Relaxed structures from a DFT study of these cases:
- rutile TiO2 with 2 Y for Ti and 1 O vacancy in 8 formula units; lowest arrangement found, stress-free
- anatase TiO2 with 2 Y for Ti and 1 O vacancy in 8 formula units; lowest arrangement found, stress-free
- α-PbO2-type TiO2 with 2 Y for Ti and 1 O vacancy in 8 formula units; lowest arrangement found, stress-free
- brookite TiO2 with 2 Y for Ti and 1 O vacancy in 8 formula units; lowest arrangement found, stress-free

They can include metastable forms, forms that only their symmetry keeps from distorting, and reference structures, such as a clean host or a free molecule. Many lattices were held, and may come from another functional. Learned potentials proposed many of the starting structures, and made any amorphous part.

A crystal, started in the rutile structure (Ti6Y2O15), relaxed in PBEsol with the lattice free:
{"group": "Imm2", "cell": {"a": 6.347, "b": 12.506, "c": 7.088}, "sites": [["O", "2a", 0, 0, 0.3235], ["O", "2b", 0, 0.5, 0.313], ["O", "2b", 0, 0.5, 0.6805], ["O", "4d", 0, 0.2505, 0.3067], ["O", "4d", 0, 0.2554, 0.6611], ["O", "8e", 0.1995, 0.1075, 0.9971], ["O", "8e", 0.213, 0.391, 0.0154], ["Ti", "2a", 0, 0, 0.067], ["Ti", "2b", 0, 0.5, 0.0601], ["Ti", "4d", 0, 0.1433, 0.468], ["Ti", "4d", 0, 0.3839, 0.5176], ["Y", "4d", 0, 0.2501, 0.9761]]}

A crystal, started in the rutile structure (Ti6Y2O15), relaxed in r2SCAN+rVV10 with the lattice free:
{"group": "Imm2", "cell": {"a": 6.345, "b": 12.57, "c": 7.061}, "sites": [["O", "2a", 0, 0, 0.3212], ["O", "2b", 0, 0.5, 0.3121], ["O", "2b", 0, 0.5, 0.6831], ["O", "4d", 0, 0.2496, 0.3074], ["O", "4d", 0, 0.2564, 0.6615], ["O", "8e", 0.1999, 0.1074, 0.9951], ["O", "8e", 0.2136, 0.3912, 0.0166], ["Ti", "2a", 0, 0, 0.0641], ["Ti", "2b", 0, 0.5, 0.0586], ["Ti", "4d", 0, 0.1427, 0.4691], ["Ti", "4d", 0, 0.3842, 0.5179], ["Y", "4d", 0, 0.2501, 0.9777]]}

A crystal, started in the rutile structure (Ti6Y2O15), relaxed in LDA with the lattice free:
{"group": "Imm2", "cell": {"a": 6.303, "b": 12.422, "c": 6.984}, "sites": [["O", "2a", 0, 0, 0.3255], ["O", "2b", 0, 0.5, 0.3127], ["O", "2b", 0, 0.5, 0.6838], ["O", "4d", 0, 0.2523, 0.3068], ["O", "4d", 0, 0.255, 0.6618], ["O", "8e", 0.1997, 0.1073, 0.9972], ["O", "8e", 0.2132, 0.3911, 0.0143], ["Ti", "2a", 0, 0, 0.0667], ["Ti", "2b", 0, 0.5, 0.056], ["Ti", "4d", 0, 0.1435, 0.4681], ["Ti", "4d", 0, 0.384, 0.5169], ["Y", "4d", 0, 0.25, 0.9776]]}

A crystal, started in the columbite structure (15 O, 6 Ti and 2 Y atoms), relaxed in PBEsol with the lattice free:
23
Lattice="0.1995 0.1062 5.0955 4.7587 5.4587 0.3015 -4.6899 5.4008 -0.0652" pbc="T T T"
O 1.359 2.98 0.215
O 3.681 4.812 0.617
O -1.16 7.392 0.627
Ti -2.719 3.834 0.772
O -1.011 4.665 0.846
Y 0.028 1.283 1.148
Ti -0.067 6.13 1.375
Ti 2.551 3.694 1.557
O -3.597 4.859 2.04
O 1.396 5 2.186
O 1.968 7.821 2.225
O 1.353 2.399 2.767
O -0.825 6.12 3.121
O -1.085 8.842 3.14
O 3.8 6.183 3.356
Y 0.303 4.218 3.942
Ti 0.069 10.067 3.903
Ti -2.079 7.21 4.012
Ti 2.334 7.218 3.96
O -3.137 5.819 4.648
O -1.161 2.629 4.739
O 1.263 8.762 4.712
O 1.286 6.055 4.872

A crystal, started in the columbite structure (15 O, 6 Ti and 2 Y atoms), loosely relaxed in r2SCAN+rVV10 with the lattice free:
23
Lattice="0.1754 0.0948 5.1012 4.7084 5.4271 0.2697 -4.694 5.4163 -0.0554" pbc="T T T"
O 1.353 2.977 0.191
O 3.645 4.785 0.579
O -1.177 7.377 0.628
Ti -2.735 3.832 0.782
O -1.015 4.643 0.897
Y 0.022 1.284 1.134
Ti -0.057 6.162 1.397
Ti 2.518 3.687 1.547
O -3.591 4.877 2.048
O 1.38 4.983 2.206
O 1.755 7.737 2.16
O 1.327 2.38 2.752
O -0.847 6.122 3.132
O -1.122 8.83 3.132
O 3.724 6.163 3.308
Y 0.237 4.196 3.941
Ti 2.232 7.169 3.912
Ti 0.026 10.074 3.882
Ti -2.103 7.215 4.007
O -3.161 5.813 4.649
O -1.214 2.606 4.75
O 1.193 8.735 4.666
O 1.244 6.019 4.881

A crystal, started in the columbite structure (15 O, 6 Ti and 2 Y atoms), loosely relaxed in LDA with the lattice free:
23
Lattice="0.1453 0.0869 5.0294 4.6477 5.3145 0.2337 -4.6598 5.3264 -0.0346" pbc="T T T"
O 1.319 2.901 0.175
O 3.607 4.684 0.545
O -1.175 7.251 0.598
Ti -2.689 3.846 0.725
O -1.006 4.571 0.905
Y 0.029 1.254 1.105
Ti 0.054 6.193 1.422
Ti 2.468 3.612 1.513
O -3.557 4.79 2.056
O 1.506 7.52 2.058
O 1.359 4.891 2.207
O 1.286 2.316 2.708
O -0.856 6.008 3.091
O -1.152 8.65 3.088
O 3.659 6.073 3.218
Ti 2.119 6.999 3.8
Ti -0.002 9.896 3.816
Y 0.161 4.1 3.887
Ti -2.088 7.087 3.952
O 1.131 8.53 4.525
O -3.129 5.639 4.637
O -1.277 2.539 4.724
O 1.202 5.858 4.819

A crystal, started in the brookite structure (Ti6Y2O15), relaxed in PBEsol with the lattice free:
{"group": "P-1", "cell": {"a": 5.057, "b": 5.244, "c": 10.208, "alpha": 94.88, "beta": 93.18, "gamma": 95.62}, "sites": [["O", "1g", 0, 0.5, 0.5], ["O", "2i", 0.0601, 0.9281, 0.3253], ["O", "2i", 0.0687, 0.4639, 0.2294], ["O", "2i", 0.2413, 0.1176, 0.0658], ["O", "2i", 0.2978, 0.6043, 0.9715], ["O", "2i", 0.3962, 0.1962, 0.5292], ["O", "2i", 0.4131, 0.7059, 0.7128], ["O", "2i", 0.4322, 0.2306, 0.7719], ["Ti", "2i", 0.155, 0.3976, 0.6495], ["Ti", "2i", 0.3642, 0.4563, 0.1207], ["Ti", "2i", 0.4126, 0.0086, 0.3618], ["Y", "2i", 0.1631, 0.9256, 0.8615]]}

A crystal, started in the brookite structure (Ti6Y2O15), loosely relaxed in r2SCAN+rVV10 with the lattice free:
{"group": "P-1", "cell": {"a": 5.046, "b": 5.238, "c": 10.242, "alpha": 95.02, "beta": 93.1, "gamma": 95.54}, "sites": [["O", "1g", 0, 0.5, 0.5], ["O", "2i", 0.0565, 0.9327, 0.3282], ["O", "2i", 0.0672, 0.4669, 0.2297], ["O", "2i", 0.2447, 0.1167, 0.0677], ["O", "2i", 0.2955, 0.6016, 0.9716], ["O", "2i", 0.4033, 0.2004, 0.5298], ["O", "2i", 0.4147, 0.7048, 0.7124], ["O", "2i", 0.4345, 0.2299, 0.7718], ["Ti", "2i", 0.1567, 0.3974, 0.6483], ["Ti", "2i", 0.3633, 0.4585, 0.1213], ["Ti", "2i", 0.41, 0.0101, 0.3624], ["Y", "2i", 0.1656, 0.9269, 0.8623]]}

A crystal, started in the brookite structure (Ti6Y2O15), loosely relaxed in LDA with the lattice free:
{"group": "P-1", "cell": {"a": 5.002, "b": 5.19, "c": 10.132, "alpha": 94.94, "beta": 93.23, "gamma": 95.51}, "sites": [["O", "1g", 0, 0.5, 0.5], ["O", "2i", 0.056, 0.9301, 0.3259], ["O", "2i", 0.0678, 0.4644, 0.2293], ["O", "2i", 0.2439, 0.1141, 0.0672], ["O", "2i", 0.2959, 0.6017, 0.9705], ["O", "2i", 0.399, 0.1986, 0.5293], ["O", "2i", 0.415, 0.7045, 0.7132], ["O", "2i", 0.4354, 0.2298, 0.7718], ["Ti", "2i", 0.1581, 0.3973, 0.6491], ["Ti", "2i", 0.364, 0.4563, 0.1211], ["Ti", "2i", 0.4103, 0.0093, 0.3615], ["Y", "2i", 0.1648, 0.9263, 0.8619]]}
